Relaxed structures from a DFT study of Sb on Si's site at the extrinsic stacking fault on (111) in Si (Fd-3m)

They can include metastable forms, forms that only their symmetry keeps from distorting, and reference structures, such as a clean host or a free molecule. Many lattices were held, and may come from another functional. Learned potentials proposed many of the starting structures, and made any amorphous part.

A periodic cell with the fault and a point defect at one site (1 Sb and 239 Si atoms, charge +1), relaxed in r2SCAN:
240
Lattice="11.54 -6.6626 0 0 13.3252 0 0 0 31.4439" pbc="T T T"
Si 5.77 -3.332 2.337
Si 9.616 -3.332 2.336
Si -0.001 0 2.337
Si 3.845 0 2.337
Si 7.693 0 2.336
Si 1.922 3.331 2.337
Si 5.769 3.331 2.337
Si 9.616 3.332 2.337
Si -0.001 6.664 2.337
Si 3.846 6.663 2.336
Si 7.694 6.662 2.336
Si 1.922 9.995 2.337
Si 7.694 -4.442 3.119
Si 1.923 -1.11 3.12
Si 5.769 -1.11 3.117
Si 9.616 -1.111 3.117
Si 0 2.221 3.119
Si 3.845 2.221 3.12
Si 7.693 2.221 3.117
Si 1.923 5.552 3.117
Si 5.77 5.552 3.117
Si 9.617 5.553 3.119
Si 0 8.885 3.12
Si 3.846 8.884 3.117
Si 7.694 -4.443 5.473
Si 1.923 -1.111 5.474
Si 5.769 -1.11 5.47
Si 9.616 -1.111 5.47
Si 0 2.22 5.474
Si 3.845 2.22 5.474
Si 7.694 2.221 5.47
Si 1.923 5.551 5.47
Si 5.77 5.552 5.47
Si 9.616 5.552 5.474
Si 0 8.885 5.474
Si 3.845 8.884 5.47
Si 9.618 -5.553 6.257
Si 3.847 -2.221 6.253
Si 7.692 -2.22 6.251
Si 1.921 1.11 6.258
Si 5.771 1.111 6.251
Si 9.616 1.109 6.251
Si 0 4.442 6.253
Si 3.847 4.442 6.251
Si 7.692 4.441 6.253
Si 1.923 7.771 6.251
Si 5.768 7.774 6.251
Si 0 11.106 6.258
Si 9.616 -5.552 8.613
Si 3.848 -2.222 8.607
Si 7.689 -2.219 8.604
Si 1.923 1.11 8.614
Si 5.774 1.112 8.604
Si 9.617 1.106 8.604
Si 0 4.443 8.607
Si 3.85 4.444 8.604
Si 7.692 4.441 8.607
Si 1.923 7.768 8.604
Si 5.766 7.775 8.603
Si 0 11.104 8.613
Si 5.77 -3.331 9.391
Si 9.613 -3.327 9.382
Si 0 0 9.403
Si 3.852 0.001 9.383
Si 7.693 0 9.39
Si 1.927 3.335 9.383
Si 5.77 3.331 9.392
Si 9.615 3.326 9.383
Si 0 6.662 9.391
Si 3.847 6.662 9.39
Si 7.687 6.664 9.382
Si 1.925 9.988 9.383
Si 5.769 -3.331 11.745
Si 9.605 -3.321 11.732
Si 3.862 0.004 11.733
Si 7.693 0 11.743
Si 1.935 3.342 11.733
Si 5.77 3.331 11.745
Si 9.613 3.315 11.733
Si 0 6.662 11.745
Si 3.847 6.662 11.743
Si 7.677 6.667 11.732
Si 1.927 9.978 11.733
Si 0 0 11.764
Si 7.693 -4.442 12.531
Si 1.943 -1.122 12.495
Si 5.775 -1.112 12.537
Si 9.616 -1.106 12.536
Si 0 2.244 12.495
Si 3.847 2.221 12.532
Si 7.69 2.217 12.536
Si 9.596 5.541 12.495
Si 1.925 5.557 12.536
Si 5.765 5.55 12.536
Si 0 8.883 12.532
Si 3.851 8.879 12.536
Si 7.69 -4.44 14.904
Si 2.087 -1.205 14.852
Si 5.793 -1.117 14.911
Si 9.612 -1.088 14.911
Si 3.851 2.223 14.905
Si 7.677 2.205 14.911
Si 0 2.409 14.851
Si 5.748 5.545 14.911
Si 9.454 5.458 14.851
Si 1.929 5.574 14.911
Si 0.001 8.878 14.905
Si 3.864 8.867 14.911
Si 5.771 -3.332 15.711
Si 9.584 -3.297 15.717
Sb 0 0 15.715
Si 3.894 0.01 15.718
Si 7.694 0 15.714
Si 5.769 3.33 15.711
Si 9.603 3.285 15.717
Si 1.956 3.366 15.718
Si 0.001 6.663 15.711
Si 3.847 6.662 15.714
Si 7.646 6.673 15.717
Si 1.938 9.947 15.718
Si 5.775 -3.333 18.062
Si 9.62 -3.321 18.07
Si 3.855 -0.007 18.07
Si 7.695 0 18.064
Si 1.922 3.341 18.07
Si 5.768 3.329 18.063
Si 9.608 3.328 18.07
Si 0.001 6.667 18.062
Si 3.848 6.662 18.064
Si 7.687 6.656 18.069
Si 1.934 9.991 18.07
Si 0 0 18.269
Si 9.582 -5.532 18.888
Si 3.854 -2.225 18.86
Si 7.692 -2.219 18.857
Si 1.959 1.13 18.887
Si 5.774 1.111 18.857
Si 9.617 1.107 18.857
Si 0.001 4.449 18.859
Si 3.85 4.443 18.857
Si 7.688 4.438 18.859
Si 1.925 7.769 18.857
Si 5.768 7.774 18.857
Si 0.001 11.064 18.887
Si 3.847 -2.221 21.234
Si 7.692 -2.22 21.231
Si 5.773 1.112 21.231
Si 9.618 1.108 21.231
Si 0.001 4.442 21.233
Si 3.85 4.443 21.231
Si 7.695 4.442 21.233
Si 1.924 7.771 21.231
Si 5.769 7.775 21.231
Si 9.607 -5.546 21.257
Si 1.935 1.117 21.257
Si 0.001 11.092 21.257
Si 5.771 -3.331 22.02
Si 9.616 -3.322 22.027
Si 0.001 0 22.02
Si 3.856 -0.002 22.028
Si 7.695 0 22.019
Si 1.927 3.34 22.027
Si 5.772 3.332 22.02
Si 9.611 3.325 22.027
Si 0.001 6.662 22.02
Si 3.848 6.663 22.019
Si 7.686 6.661 22.027
Si 1.93 9.988 22.027
Si 5.771 -3.331 24.373
Si 9.617 -3.328 24.378
Si 0.001 0 24.374
Si 3.85 -0.001 24.378
Si 7.694 0 24.373
Si 1.925 3.335 24.378
Si 5.771 3.331 24.373
Si 9.615 3.329 24.378
Si 0.001 6.663 24.373
Si 3.848 6.663 24.372
Si 7.691 6.662 24.378
Si 1.927 9.992 24.378
Si 7.694 -4.441 25.155
Si 1.925 -1.111 25.155
Si 5.773 -1.111 25.157
Si 9.618 -1.108 25.157
Si 0.001 2.222 25.154
Si 3.849 2.222 25.156
Si 7.692 2.22 25.157
Si 1.925 5.555 25.157
Si 5.769 5.551 25.157
Si 9.617 5.552 25.154
Si 0.001 8.883 25.156
Si 3.85 8.883 25.157
Si 7.694 -4.441 27.509
Si 1.924 -1.11 27.509
Si 5.771 -1.111 27.511
Si 9.617 -1.109 27.51
Si 0 2.221 27.508
Si 3.847 2.221 27.509
Si 7.693 2.221 27.511
Si 1.924 5.554 27.51
Si 5.769 5.552 27.51
Si 9.617 5.553 27.508
Si 0 8.884 27.509
Si 3.848 8.883 27.511
Si 9.617 -5.552 28.29
Si 3.847 -2.221 28.291
Si 7.695 -2.221 28.292
Si 1.924 1.111 28.29
Si 5.77 1.11 28.292
Si 9.617 1.112 28.292
Si 0.001 4.442 28.291
Si 3.847 4.442 28.292
Si 7.694 4.442 28.291
Si 1.924 7.774 28.292
Si 5.771 7.773 28.292
Si 0.001 11.105 28.29
Si 9.617 -5.552 30.644
Si 3.847 -2.221 30.645
Si 7.694 -2.221 30.645
Si 1.923 1.111 30.644
Si 5.769 1.11 30.646
Si 9.616 1.111 30.646
Si 0 4.442 30.645
Si 3.846 4.442 30.645
Si 7.693 4.442 30.645
Si 1.923 7.774 30.646
Si 5.77 7.773 30.645
Si 0 11.105 30.644
Si 5.77 -3.331 31.427
Si 9.617 -3.331 31.427
Si 0 0.001 31.427
Si 3.846 0 31.427
Si 7.693 0 31.426
Si 1.923 3.331 31.427
Si 5.77 3.332 31.427
Si 9.617 3.332 31.427
Si 0 6.664 31.427
Si 3.847 6.663 31.426
Si 7.694 6.663 31.427
Si 1.923 9.995 31.427

A periodic cell with the fault and a point defect at one site (1 Sb and 239 Si atoms, charge +1), relaxed in r2SCAN:
240
Lattice="11.54 -6.6626 0 0 13.3252 0 0 0 31.4439" pbc="T T T"
Si 5.77 -3.332 2.336
Si 9.616 -3.331 2.336
Si 0.001 0 2.334
Si 3.847 0 2.336
Si 7.693 0 2.334
Si 1.923 3.331 2.336
Si 5.77 3.331 2.336
Si 9.617 3.331 2.336
Si 0 6.663 2.336
Si 3.847 6.661 2.334
Si 7.694 6.662 2.336
Si 1.923 9.993 2.336
Si 7.694 -4.442 3.118
Si 1.923 -1.111 3.117
Si 5.771 -1.111 3.117
Si 9.615 -1.11 3.115
Si 0 2.221 3.117
Si 3.847 2.221 3.118
Si 7.694 2.221 3.117
Si 1.924 5.552 3.117
Si 5.77 5.552 3.117
Si 9.619 5.553 3.115
Si 0 8.883 3.118
Si 3.847 8.881 3.115
Si 7.693 -4.442 5.473
Si 11.539 -4.442 5.471
Si 5.77 -1.112 5.47
Si 9.613 -1.109 5.468
Si 3.847 2.22 5.472
Si 7.695 2.221 5.471
Si 1.923 5.552 5.471
Si 5.771 5.552 5.471
Si 9.62 5.554 5.468
Si 0 8.883 5.473
Si 3.847 8.879 5.468
Si 1.923 12.213 5.471
Si 11.536 -2.219 6.246
Si 7.697 4.444 6.246
Si 3.847 11.1 6.246
Si 9.617 -5.552 6.255
Si 7.693 -2.221 6.255
Si 1.923 1.109 6.251
Si 5.771 1.109 6.251
Si 9.617 1.11 6.255
Si 3.847 4.442 6.251
Si 1.923 7.772 6.255
Si 5.77 7.772 6.255
Si 0.001 11.104 6.255
Si 9.617 -5.552 8.61
Si 7.692 -2.222 8.609
Si 11.53 -2.215 8.598
Si 1.92 1.108 8.606
Si 5.773 1.108 8.606
Si 9.616 1.111 8.609
Si 3.847 4.445 8.606
Si 7.704 4.447 8.598
Si 1.922 7.772 8.609
Si 5.771 7.772 8.609
Si 0.001 11.103 8.609
Si 3.847 11.092 8.598
Si 9.615 -3.331 9.392
Si 3.847 -0.013 9.368
Si 7.695 -0.001 9.393
Si 1.913 3.337 9.368
Si 5.781 3.337 9.368
Si 9.618 3.331 9.393
Si -0.001 6.663 9.393
Si 3.847 6.664 9.393
Si 7.695 6.663 9.393
Si 1.923 9.992 9.393
Si 5.771 9.992 9.393
Si -0.001 13.324 9.393
Si 9.613 -3.329 11.746
Si 3.847 -0.04 11.718
Si 7.697 -0.003 11.747
Si 11.536 0.002 11.746
Si 9.621 3.333 11.746
Si 1.889 3.351 11.718
Si 5.804 3.35 11.718
Si 3.847 6.666 11.747
Si 7.698 6.664 11.746
Si 11.536 6.66 11.747
Si 1.923 9.989 11.746
Si 5.77 9.988 11.746
Si 3.847 2.221 12.337
Si 7.694 -4.442 12.54
Si 11.532 -4.445 12.536
Si 5.777 -1.117 12.536
Si 9.618 -1.111 12.541
Si 7.702 2.217 12.536
Si 1.922 5.56 12.536
Si 5.772 5.56 12.536
Si 9.616 5.551 12.541
Si 0 8.883 12.54
Si 3.847 8.884 12.541
Si 1.917 12.209 12.536
Si 11.492 -4.451 14.91
Si 7.693 -4.442 14.914
Si 5.802 -1.148 14.909
Si 9.615 -1.11 14.915
Sb 3.847 2.22 14.913
Si 7.741 2.212 14.909
Si 1.907 5.598 14.909
Si 5.787 5.598 14.909
Si 9.62 5.553 14.915
Si 0 8.883 14.914
Si 3.847 8.881 14.915
Si 1.892 12.177 14.91
Si 9.593 -3.323 15.717
Si 7.697 -0.002 15.72
Si 11.521 0.015 15.717
Si 9.64 3.34 15.717
Si 3.847 6.666 15.72
Si 7.713 6.678 15.717
Si 11.537 6.661 15.72
Si 1.919 9.969 15.717
Si 5.774 9.969 15.717
Si 3.847 -0.191 15.776
Si 1.758 3.427 15.776
Si 5.935 3.426 15.776
Si 9.614 -3.332 18.069
Si 3.847 -0.017 18.11
Si 7.7 -0.004 18.07
Si 1.909 3.34 18.11
Si 5.785 3.34 18.11
Si 9.62 3.331 18.069
Si -0.001 6.666 18.069
Si 3.847 6.67 18.07
Si 7.695 6.666 18.069
Si 11.534 6.659 18.07
Si 1.922 9.991 18.069
Si 5.772 9.991 18.069
Si 9.616 -5.55 18.86
Si 7.692 -2.223 18.86
Si 11.523 -2.211 18.876
Si 1.914 1.105 18.859
Si 5.78 1.105 18.858
Si 9.618 1.113 18.86
Si 3.847 4.453 18.859
Si 7.711 4.452 18.876
Si 1.921 7.773 18.86
Si 5.773 7.773 18.86
Si 0.002 11.102 18.86
Si 3.847 11.084 18.876
Si 9.618 -5.551 21.233
Si 7.692 -2.221 21.233
Si 11.534 -2.217 21.245
Si 1.923 1.11 21.234
Si 5.771 1.11 21.234
Si 9.616 1.112 21.233
Si 3.847 4.443 21.234
Si 7.7 4.445 21.245
Si 1.923 7.772 21.233
Si 5.771 7.772 21.233
Si 0.002 11.104 21.233
Si 3.847 11.097 21.245
Si 5.773 -3.334 22.024
Si 9.613 -3.332 22.024
Si 0 0 22.019
Si 3.847 -0.002 22.019
Si 7.695 -0.001 22.019
Si 1.922 3.332 22.019
Si 5.772 3.332 22.018
Si 9.621 3.331 22.024
Si -0.001 6.667 22.024
Si 3.847 6.664 22.019
Si 7.695 6.666 22.024
Si 1.921 9.991 22.024
Si 5.771 -3.333 24.375
Si 9.615 -3.332 24.375
Si 0.001 0 24.372
Si 3.847 0 24.372
Si 7.693 0 24.372
Si 1.924 3.331 24.372
Si 5.77 3.331 24.372
Si 9.618 3.331 24.375
Si 0 6.664 24.375
Si 3.847 6.662 24.372
Si 7.694 6.664 24.375
Si 1.922 9.993 24.375
Si 7.694 -4.442 25.158
Si 1.924 -1.111 25.153
Si 5.77 -1.111 25.153
Si 9.617 -1.11 25.154
Si 0 2.221 25.153
Si 3.847 2.221 25.153
Si 7.694 2.221 25.153
Si 1.924 5.552 25.153
Si 5.771 5.552 25.153
Si 9.618 5.552 25.154
Si 0 8.883 25.158
Si 3.847 8.883 25.154
Si 7.694 -4.442 27.511
Si 1.924 -1.111 27.508
Si 5.77 -1.111 27.507
Si 9.617 -1.111 27.508
Si 0.001 2.221 27.508
Si 3.847 2.221 27.507
Si 7.693 2.221 27.507
Si 1.924 5.552 27.507
Si 5.77 5.552 27.507
Si 9.617 5.552 27.508
Si 0 8.883 27.511
Si 3.847 8.883 27.508
Si 9.618 -5.552 28.29
Si 3.847 -2.221 28.289
Si 7.693 -2.221 28.29
Si 1.924 1.11 28.289
Si 5.77 1.11 28.289
Si 9.616 1.11 28.29
Si 0 4.442 28.289
Si 3.847 4.441 28.289
Si 7.694 4.442 28.289
Si 1.924 7.772 28.29
Si 5.77 7.772 28.29
Si 0.001 11.105 28.29
Si 9.617 -5.552 30.644
Si 3.847 -2.221 30.644
Si 7.693 -2.221 30.644
Si 1.924 1.11 30.643
Si 5.77 1.11 30.643
Si 9.617 1.11 30.644
Si 0 4.441 30.644
Si 3.847 4.441 30.643
Si 7.694 4.441 30.643
Si 1.924 7.772 30.644
Si 5.77 7.772 30.644
Si 0 11.104 30.644
Si 5.77 -3.332 31.426
Si 9.617 -3.331 31.426
Si 0.001 0 31.425
Si 3.847 0 31.426
Si 7.693 0 31.425
Si 1.924 3.331 31.426
Si 5.77 3.331 31.426
Si 9.617 3.331 31.425
Si 0 6.663 31.426
Si 3.847 6.662 31.425
Si 7.694 6.662 31.425
Si 1.924 9.993 31.425

A periodic cell with the fault and a point defect at one site (1 Sb and 239 Si atoms, charge +1), relaxed in r2SCAN:
240
Lattice="11.54 -6.6626 0 0 13.3252 0 0 0 31.4439" pbc="T T T"
Si 5.77 -3.332 2.333
Si 9.616 -3.332 2.333
Si 0.001 0 2.33
Si 3.846 -0.001 2.333
Si 7.692 0 2.33
Si 1.923 3.331 2.333
Si 5.77 3.331 2.333
Si 9.617 3.331 2.333
Si 0 6.662 2.333
Si 3.846 6.66 2.33
Si 7.693 6.662 2.333
Si 1.923 9.993 2.333
Si 7.693 -4.442 3.115
Si 1.923 -1.111 3.114
Si 5.77 -1.111 3.114
Si 9.614 -1.11 3.111
Si 0 2.22 3.114
Si 3.847 2.22 3.116
Si 7.693 2.22 3.114
Si 1.924 5.552 3.114
Si 5.77 5.552 3.114
Si 9.619 5.553 3.111
Si 0 8.883 3.115
Si 3.847 8.88 3.111
Si 7.693 -4.443 5.469
Si 11.538 -4.442 5.468
Si 5.77 -1.113 5.468
Si 9.611 -1.108 5.464
Si 3.846 2.22 5.471
Si 7.694 2.221 5.468
Si 1.922 5.552 5.468
Si 5.771 5.552 5.468
Si 9.622 5.555 5.464
Si 0 8.883 5.469
Si 3.846 8.876 5.463
Si 1.923 12.213 5.468
Si 11.533 -2.218 6.24
Si 7.7 4.445 6.24
Si 3.847 11.096 6.24
Si 9.617 -5.552 6.252
Si 7.693 -2.222 6.252
Si 1.923 1.11 6.251
Si 5.771 1.109 6.251
Si 9.617 1.111 6.252
Si 3.847 4.442 6.251
Si 1.923 7.772 6.252
Si 5.771 7.772 6.252
Si 0.001 11.103 6.252
Si 9.615 -5.551 8.607
Si 7.692 -2.224 8.607
Si 11.522 -2.211 8.591
Si 1.914 1.104 8.607
Si 5.78 1.104 8.607
Si 9.617 1.112 8.607
Si 3.846 4.452 8.607
Si 7.711 4.451 8.591
Si 1.921 7.772 8.607
Si 5.772 7.772 8.607
Si 0.001 11.102 8.607
Si 3.846 11.083 8.59
Si 9.613 -3.332 9.394
Si 3.847 -0.018 9.352
Si 7.7 -0.004 9.394
Si 11.539 0.003 9.394
Si 1.908 3.339 9.352
Si 5.785 3.339 9.352
Si 9.62 3.33 9.394
Si 3.847 6.67 9.394
Si 7.695 6.665 9.395
Si 11.533 6.658 9.394
Si 1.921 9.991 9.394
Si 5.772 9.991 9.394
Si 9.593 -3.323 11.748
Si 3.846 -0.192 11.689
Si 7.696 -0.002 11.745
Si 11.521 0.015 11.748
Si 9.64 3.339 11.748
Si 1.758 3.426 11.689
Si 5.935 3.426 11.688
Si 3.846 6.666 11.745
Si 7.712 6.678 11.749
Si 11.537 6.66 11.745
Si 1.919 9.969 11.748
Si 5.774 9.969 11.748
Si 11.492 -4.451 12.556
Si 7.693 -4.442 12.552
Si 5.802 -1.148 12.557
Si 9.614 -1.11 12.551
Sb 3.846 2.22 12.552
Si 7.741 2.212 12.556
Si 1.907 5.598 12.557
Si 5.786 5.597 12.556
Si 9.619 5.553 12.551
Si 0 8.883 12.552
Si 3.846 8.88 12.551
Si 1.892 12.177 12.556
Si 7.693 -4.442 14.926
Si 11.532 -4.445 14.93
Si 5.777 -1.117 14.93
Si 9.618 -1.111 14.924
Si 7.702 2.217 14.93
Si 1.922 5.561 14.93
Si 5.771 5.561 14.93
Si 9.616 5.551 14.924
Si 0 8.883 14.926
Si 3.847 8.884 14.924
Si 1.917 12.209 14.93
Si 3.847 2.221 15.128
Si 9.612 -3.329 15.719
Si 3.847 -0.04 15.746
Si 7.697 -0.003 15.719
Si 11.535 0.002 15.72
Si 9.62 3.334 15.719
Si 1.889 3.351 15.746
Si 5.804 3.35 15.746
Si 3.846 6.666 15.719
Si 7.697 6.664 15.719
Si 11.536 6.66 15.719
Si 1.923 9.989 15.719
Si 5.77 9.988 15.72
Si 9.615 -3.331 18.071
Si 3.847 -0.013 18.093
Si 7.695 -0.001 18.071
Si 11.539 0.001 18.071
Si 1.913 3.337 18.093
Si 5.781 3.337 18.093
Si 9.618 3.332 18.071
Si 3.847 6.664 18.071
Si 7.695 6.663 18.071
Si 11.539 6.661 18.071
Si 1.923 9.992 18.071
Si 5.77 9.992 18.071
Si 9.617 -5.551 18.857
Si 7.692 -2.222 18.857
Si 11.53 -2.215 18.868
Si 1.92 1.108 18.86
Si 5.773 1.108 18.86
Si 9.617 1.112 18.857
Si 3.847 4.445 18.86
Si 7.703 4.447 18.868
Si 1.922 7.772 18.857
Si 5.771 7.772 18.857
Si 0.001 11.103 18.857
Si 3.847 11.092 18.868
Si 9.617 -5.552 21.231
Si 7.693 -2.221 21.231
Si 11.537 -2.219 21.239
Si 1.922 1.109 21.233
Si 5.771 1.109 21.233
Si 9.616 1.111 21.231
Si 3.847 4.442 21.233
Si 7.697 4.443 21.238
Si 1.923 7.772 21.231
Si 5.77 7.772 21.231
Si 0.001 11.104 21.231
Si 3.847 11.1 21.239
Si 5.772 -3.333 22.019
Si 9.615 -3.332 22.019
Si -0.001 -0.001 22.018
Si 3.847 -0.001 22.018
Si 7.694 -0.001 22.018
Si 1.923 3.331 22.018
Si 5.771 3.331 22.017
Si 9.619 3.331 22.019
Si -0.001 6.665 22.019
Si 3.847 6.663 22.018
Si 7.694 6.664 22.019
Si 1.922 9.992 22.019
Si 5.771 -3.333 24.371
Si 9.616 -3.332 24.371
Si 0 -0.001 24.37
Si 3.847 -0.001 24.37
Si 7.693 -0.001 24.37
Si 1.923 3.331 24.37
Si 5.77 3.331 24.37
Si 9.618 3.33 24.371
Si 0 6.663 24.371
Si 3.847 6.662 24.37
Si 7.693 6.663 24.371
Si 1.922 9.993 24.371
Si 7.693 -4.442 25.153
Si 1.923 -1.111 25.151
Si 5.77 -1.111 25.151
Si 9.617 -1.111 25.151
Si 0 2.22 25.151
Si 3.847 2.22 25.15
Si 7.694 2.22 25.151
Si 1.923 5.552 25.151
Si 5.77 5.552 25.151
Si 9.617 5.552 25.151
Si 0 8.883 25.153
Si 3.847 8.883 25.151
Si 7.693 -4.442 27.506
Si 1.923 -1.111 27.505
Si 5.77 -1.111 27.505
Si 9.617 -1.111 27.505
Si 0 2.22 27.505
Si 3.847 2.22 27.504
Si 7.693 2.22 27.505
Si 1.923 5.552 27.505
Si 5.77 5.552 27.505
Si 9.617 5.552 27.505
Si 0 8.883 27.506
Si 3.847 8.883 27.505
Si 9.617 -5.553 28.287
Si 3.847 -2.221 28.287
Si 7.693 -2.221 28.287
Si 1.924 1.11 28.286
Si 5.77 1.11 28.286
Si 9.617 1.11 28.287
Si 0 4.441 28.287
Si 3.847 4.441 28.286
Si 7.693 4.441 28.287
Si 1.923 7.773 28.287
Si 5.77 7.773 28.287
Si 0 11.104 28.287
Si 9.617 -5.553 30.641
Si 3.847 -2.221 30.641
Si 7.693 -2.221 30.641
Si 1.924 1.11 30.64
Si 5.769 1.11 30.64
Si 9.616 1.11 30.641
Si 0 4.441 30.641
Si 3.847 4.44 30.64
Si 7.693 4.441 30.641
Si 1.923 7.772 30.641
Si 5.77 7.772 30.641
Si 0 11.104 30.641
Si 5.77 -3.332 31.423
Si 9.617 -3.332 31.423
Si 0.001 0 31.421
Si 3.847 0 31.423
Si 7.693 0 31.421
Si 1.924 3.331 31.423
Si 5.77 3.331 31.423
Si 9.617 3.331 31.423
Si 0 6.662 31.423
Si 3.847 6.661 31.421
Si 7.693 6.662 31.423
Si 1.923 9.993 31.423

A periodic cell with the fault and a point defect at one site (1 Sb and 239 Si atoms, charge +1), relaxed in r2SCAN:
240
Lattice="11.54 -6.6626 0 0 13.3252 0 0 0 31.4439" pbc="T T T"
Si 5.767 -3.33 2.327
Si 9.616 -3.331 2.33
Si 0 -0.001 2.333
Si 3.848 -0.001 2.33
Si 7.693 -0.001 2.332
Si 1.924 3.332 2.33
Si 5.773 3.332 2.327
Si 9.616 3.33 2.33
Si 0 6.659 2.327
Si 3.847 6.662 2.332
Si 7.692 6.662 2.33
Si 1.924 9.992 2.33
Si 7.69 -4.44 3.105
Si 1.925 -1.112 3.112
Si 5.77 -1.111 3.114
Si 9.617 -1.111 3.114
Si 0 2.222 3.112
Si 3.85 2.223 3.105
Si 7.693 2.22 3.114
Si 1.924 5.552 3.114
Si 5.77 5.552 3.114
Si 9.616 5.551 3.112
Si 0 8.879 3.105
Si 3.847 8.883 3.114
Si 7.683 -4.436 5.456
Si 1.927 -1.113 5.466
Si 5.771 -1.11 5.469
Si 9.616 -1.111 5.469
Si 0 2.225 5.466
Si 3.857 2.226 5.457
Si 7.694 2.219 5.469
Si 9.613 5.549 5.466
Si 1.924 5.552 5.469
Si 5.769 5.552 5.469
Si 0 8.871 5.457
Si 3.846 8.882 5.469
Si 9.606 -5.546 6.228
Si 1.934 1.116 6.228
Si 0 11.091 6.228
Si 3.849 -2.223 6.252
Si 7.693 -2.221 6.253
Si 5.771 1.11 6.253
Si 9.616 1.109 6.253
Si 0 4.444 6.252
Si 3.847 4.442 6.253
Si 7.691 4.44 6.252
Si 1.924 7.772 6.253
Si 5.769 7.772 6.253
Si 9.581 -5.532 8.579
Si 3.854 -2.226 8.607
Si 7.691 -2.22 8.608
Si 1.959 1.13 8.579
Si 5.773 1.111 8.608
Si 9.616 1.107 8.608
Si 0 4.45 8.607
Si 3.849 4.443 8.608
Si 7.686 4.437 8.607
Si 1.924 7.77 8.608
Si 5.767 7.774 8.608
Si 0 11.063 8.579
Si 0 0 9.191
Si 5.774 -3.334 9.401
Si 9.62 -3.322 9.394
Si 3.854 -0.008 9.394
Si 7.693 -0.001 9.397
Si 1.921 3.341 9.394
Si 5.766 3.328 9.401
Si 9.607 3.328 9.394
Si 0 6.667 9.401
Si 3.847 6.662 9.397
Si 7.686 6.655 9.394
Si 1.934 9.991 9.394
Si 9.584 -3.297 11.748
Sb 0 -0.001 11.749
Si 3.893 0.01 11.748
Si 9.602 3.285 11.748
Si 1.956 3.366 11.748
Si 7.646 6.672 11.748
Si 1.937 9.948 11.748
Si 5.772 -3.333 11.754
Si 7.693 -0.001 11.75
Si 5.768 3.33 11.754
Si 0 6.664 11.755
Si 3.847 6.662 11.75
Si 7.69 -4.441 12.562
Si 2.086 -1.205 12.617
Si 5.792 -1.118 12.555
Si 9.612 -1.088 12.555
Si 3.85 2.222 12.562
Si 7.676 2.204 12.555
Si 0 2.408 12.617
Si 5.748 5.544 12.555
Si 9.454 5.458 12.617
Si 1.929 5.575 12.555
Si 0 8.879 12.562
Si 3.864 8.867 12.555
Si 7.693 -4.442 14.935
Si 5.776 -1.113 14.929
Si 9.616 -1.105 14.929
Si 3.847 2.221 14.935
Si 7.689 2.217 14.929
Si 5.765 5.55 14.929
Si 1.925 5.557 14.929
Si 0 8.883 14.935
Si 3.851 8.879 14.929
Si 1.943 -1.122 14.973
Si 0 2.243 14.973
Si 9.597 5.541 14.973
Si 5.77 -3.332 15.72
Si 9.605 -3.32 15.732
Si 0 -0.001 15.705
Si 3.862 0.004 15.732
Si 7.693 -0.001 15.722
Si 1.935 3.342 15.732
Si 5.77 3.331 15.72
Si 9.613 3.315 15.732
Si 0 6.662 15.72
Si 3.846 6.662 15.722
Si 7.677 6.667 15.732
Si 1.927 9.977 15.732
Si 5.77 -3.332 18.072
Si 9.613 -3.327 18.08
Si 0 0 18.064
Si 3.853 0.001 18.08
Si 7.694 0 18.073
Si 1.928 3.335 18.08
Si 5.77 3.331 18.072
Si 9.615 3.325 18.08
Si 0 6.662 18.072
Si 3.847 6.662 18.073
Si 7.688 6.664 18.08
Si 1.925 9.988 18.08
Si 9.616 -5.552 18.853
Si 3.848 -2.222 18.859
Si 7.689 -2.219 18.862
Si 1.924 1.111 18.853
Si 5.774 1.112 18.862
Si 9.617 1.106 18.862
Si 0 4.443 18.859
Si 3.851 4.443 18.862
Si 7.692 4.441 18.859
Si 1.923 7.768 18.862
Si 5.766 7.775 18.862
Si 0 11.103 18.853
Si 9.618 -5.553 21.228
Si 3.847 -2.222 21.231
Si 7.692 -2.221 21.233
Si 1.923 1.11 21.228
Si 5.772 1.111 21.233
Si 9.617 1.108 21.233
Si 0 4.442 21.231
Si 3.848 4.442 21.233
Si 7.693 4.441 21.231
Si 1.923 7.771 21.233
Si 5.769 7.774 21.234
Si 0 11.105 21.228
Si 5.77 -3.331 22.019
Si 9.617 -3.332 22.015
Si 0.001 0 22.015
Si 3.847 0 22.015
Si 7.694 0 22.019
Si 1.924 3.331 22.015
Si 5.771 3.331 22.019
Si 9.618 3.331 22.015
Si 0.001 6.662 22.019
Si 3.847 6.662 22.019
Si 7.694 6.663 22.015
Si 1.923 9.994 22.015
Si 5.77 -3.332 24.37
Si 9.617 -3.332 24.368
Si 0 0 24.367
Si 3.846 0 24.368
Si 7.694 -0.001 24.37
Si 1.924 3.33 24.368
Si 5.771 3.331 24.37
Si 9.617 3.331 24.368
Si 0 6.662 24.37
Si 3.847 6.662 24.37
Si 7.694 6.663 24.368
Si 1.923 9.994 24.368
Si 7.694 -4.442 25.15
Si 1.923 -1.111 25.148
Si 5.77 -1.11 25.15
Si 9.617 -1.112 25.15
Si 0 2.22 25.148
Si 3.847 2.22 25.15
Si 7.694 2.221 25.15
Si 1.924 5.551 25.15
Si 5.771 5.552 25.15
Si 9.617 5.552 25.148
Si 0 8.883 25.15
Si 3.846 8.883 25.15
Si 7.694 -4.442 27.504
Si 1.923 -1.111 27.502
Si 5.77 -1.111 27.503
Si 9.617 -1.112 27.503
Si 0 2.22 27.502
Si 3.847 2.22 27.504
Si 7.694 2.22 27.503
Si 1.924 5.551 27.503
Si 5.771 5.552 27.503
Si 9.617 5.552 27.502
Si 0 8.883 27.504
Si 3.846 8.883 27.503
Si 9.617 -5.553 28.285
Si 3.846 -2.221 28.283
Si 7.693 -2.221 28.285
Si 1.923 1.11 28.285
Si 5.771 1.11 28.285
Si 9.617 1.11 28.285
Si 0 4.44 28.283
Si 3.847 4.441 28.285
Si 7.694 4.442 28.283
Si 1.924 7.772 28.285
Si 5.77 7.773 28.284
Si 0 11.104 28.285
Si 9.617 -5.553 30.639
Si 3.846 -2.221 30.637
Si 7.693 -2.221 30.638
Si 1.923 1.11 30.639
Si 5.77 1.11 30.638
Si 9.617 1.109 30.639
Si 0 4.44 30.637
Si 3.847 4.441 30.639
Si 7.694 4.442 30.637
Si 1.923 7.772 30.638
Si 5.77 7.773 30.638
Si 0 11.104 30.639
Si 5.768 -3.331 31.418
Si 9.617 -3.331 31.42
Si 0 0 31.422
Si 3.847 -0.001 31.42
Si 7.693 0 31.421
Si 1.924 3.331 31.42
Si 5.772 3.332 31.418
Si 9.617 3.331 31.42
Si 0 6.66 31.418
Si 3.847 6.662 31.421
Si 7.693 6.662 31.42
Si 1.924 9.993 31.42
